Relaxed crystal structures

ZrFe2CP (Cmcm), relaxed in r2SCAN:
{"group": "Cmcm", "cell": {"a": 3.389, "b": 10.733, "c": 6.657}, "sites": [["Zr", "4c", 0, 0.4671, 0.25], ["Fe", "8f", 0, 0.1676, 0.0522], ["C", "4a", 0, 0, 0], ["P", "4c", 0, 0.7375, 0.25]]}

FeNiP (P-62m), relaxed in r2SCAN:
{"group": "P-62m", "cell": {"a": 5.809, "c": 3.465}, "sites": [["Ni", "3f", 0.2548, 0, 0], ["Fe", "3g", 0.5944, 0, 0.5], ["P", "2c", "1/3", "2/3", 0], ["P", "1b", 0, 0, 0.5]]}

FeCoP2 (Pmn21), relaxed in r2SCAN:
{"group": "Pmn2_1", "cell": {"a": 3.211, "b": 4.989, "c": 5.572}, "sites": [["Fe", "2a", 0, 0.7482, 0.2], ["Co", "2a", 0, 0.2483, 0.2959], ["P", "2a", 0, 0.9402, 0.5746], ["P", "2a", 0, 0.4391, 0.9194]]}

MnFeP2 (Pmn21), relaxed in r2SCAN:
{"group": "Pmn2_1", "cell": {"a": 3.166, "b": 5.244, "c": 5.843}, "sites": [["Fe", "2a", 0, 0.7547, 0.2], ["Mn", "2a", 0, 0.2573, 0.2966], ["P", "2a", 0, 0.9473, 0.5671], ["P", "2a", 0, 0.4432, 0.9275]]}

FeP2 (Pnnm), relaxed in r2SCAN:
{"group": "Pnnm", "cell": {"a": 4.928, "b": 5.633, "c": 2.718}, "sites": [["Fe", "2a", 0, 0, 0], ["P", "4g", 0.1713, 0.3692, 0]]}

FeCoP4 (P21/c), relaxed in r2SCAN:
{"group": "P2_1/c", "cell": {"a": 5.637, "b": 5.607, "c": 5.634, "beta": 120.27}, "sites": [["Fe", "2a", 0, 0, 0], ["Co", "2d", 0.5, 0, 0.5], ["P", "4e", 0.9168, 0.3685, 0.0884], ["P", "4e", 0.4102, 0.3722, 0.5849]]}

FeCoP4 (P2/m), relaxed in r2SCAN:
{"group": "P2/m", "cell": {"a": 4.882, "b": 2.81, "c": 5.605, "beta": 90.06}, "sites": [["Fe", "1a", 0, 0, 0], ["Co", "1h", 0.5, 0.5, 0.5], ["P", "2m", 0.1711, 0, 0.3676], ["P", "2n", 0.6752, 0.5, 0.1267]]}

MnFeP4 (P2/m), relaxed in r2SCAN:
{"group": "P2/m", "cell": {"a": 4.988, "b": 2.728, "c": 5.72, "beta": 90.29}, "sites": [["Fe", "1a", 0, 0, 0], ["Mn", "1h", 0.5, 0.5, 0.5], ["P", "2m", 0.1685, 0, 0.368], ["P", "2n", 0.6746, 0.5, 0.1251]]}

CrFeP2 (Pmc21), relaxed in r2SCAN:
{"group": "Pmc2_1", "cell": {"a": 3.062, "b": 5.92, "c": 5.299}, "sites": [["Fe", "2a", 0, 0.9465, 0], ["Cr", "2b", 0.5, 0.5483, 0.9884], ["P", "2a", 0, 0.3079, 0.1824], ["P", "2b", 0.5, 0.1766, 0.8043]]}

CrFeP2 (P21/m), relaxed in r2SCAN:
{"group": "P2_1/m", "cell": {"a": 5.152, "b": 3.244, "c": 5.865, "beta": 89.51}, "sites": [["Fe", "2e", 0.0014, 0.25, 0.211], ["Cr", "2e", 0.5027, 0.25, 0.3009], ["P", "2e", 0.178, 0.25, 0.5739], ["P", "2e", 0.7036, 0.25, 0.9285]]}

CrFeP2 (P63/mmc), relaxed in r2SCAN:
{"group": "P6_3/mmc", "cell": {"a": 3.146, "c": 11.44}, "sites": [["Fe", "2a", 0, 0, 0], ["Cr", "2b", 0, 0, 0.25], ["P", "4f", "1/3", "2/3", 0.1249]]}
